Relaxed structures from a DFT study of gaseous Mo(PhEt)(CO); name: carbonyl(ethylbenzene)molybdenum

They can include metastable forms and fragments. An ion may have rearranged or come apart. Learned potentials proposed many of the starting structures.

The neutral form of Mo(PhEt)(CO) (9 C, 10 H, 1 Mo and 1 O atoms, singlet), relaxed in ωB97X-D3(BJ):
21
pbc="F F F"
Mo 0.142 0.101 1.976
C -0.567 -0.998 -2.511
C -0.442 -1.337 -1.023
C -0.133 -0.116 -0.19
C 1.218 0.265 0.073
C 1.52 1.391 0.9
C 0.444 2.25 1.32
C -0.89 1.892 1.057
C -1.198 0.669 0.365
H -1.372 -0.265 -2.683
H 0.368 -0.56 -2.896
H -0.792 -1.897 -3.106
H 0.349 -2.089 -0.874
H -1.376 -1.793 -0.656
H 2.031 -0.376 -0.277
H 2.558 1.652 1.116
H 0.659 3.127 1.937
H -1.703 2.494 1.472
H -2.236 0.387 0.174
C 0.574 -1.843 1.997
O 0.845 -2.954 1.828

The cation of Mo(PhEt)(CO) (9 C, 10 H, 1 Mo and 1 O atoms, charge +1, doublet), relaxed in ωB97X-D3(BJ):
21
pbc="F F F"
Mo -1.02 -0.061 0.557
C 1.516 -0.356 1.775
C 2.052 -0.057 0.361
C 0.865 0.349 -0.489
C 0.272 1.626 -0.282
C -1.075 1.83 -0.67
C -1.792 0.812 -1.374
C -1.181 -0.433 -1.647
C 0.148 -0.679 -1.184
H 1.259 0.563 2.323
H 0.635 -1.057 1.745
H 2.235 -0.913 2.393
H 2.53 -0.951 -0.066
H 2.81 0.738 0.398
H 0.813 2.408 0.255
H -1.572 2.773 -0.428
H -2.84 0.969 -1.641
H -1.734 -1.217 -2.169
H 0.604 -1.658 -1.343
C -2.001 -1.839 0.776
O -2.523 -2.847 0.71

The anion of Mo(PhEt)(CO) (9 C, 10 H, 1 Mo and 1 O atoms, charge -1, doublet), relaxed in ωB97X-D3(BJ):
21
pbc="F F F"
Mo 1.827 -0.039 -0.405
C -2.556 -0.873 0.844
C -1.076 -1.217 0.634
C -0.277 -0.071 0.062
C 0.383 0.855 0.944
C 1.185 1.922 0.407
C 1.277 2.079 -1.018
C 0.659 1.139 -1.903
C -0.119 0.055 -1.365
H -3.121 -1.726 1.262
H -3.03 -0.585 -0.109
H -2.665 -0.02 1.536
H -0.982 -2.086 -0.04
H -0.62 -1.525 1.59
H 0.296 0.731 2.027
H 1.687 2.629 1.073
H 1.94 2.847 -1.43
H 0.787 1.24 -2.984
H -0.612 -0.654 -2.037
C 2.322 -1.819 0.267
O 2.695 -2.883 0.644
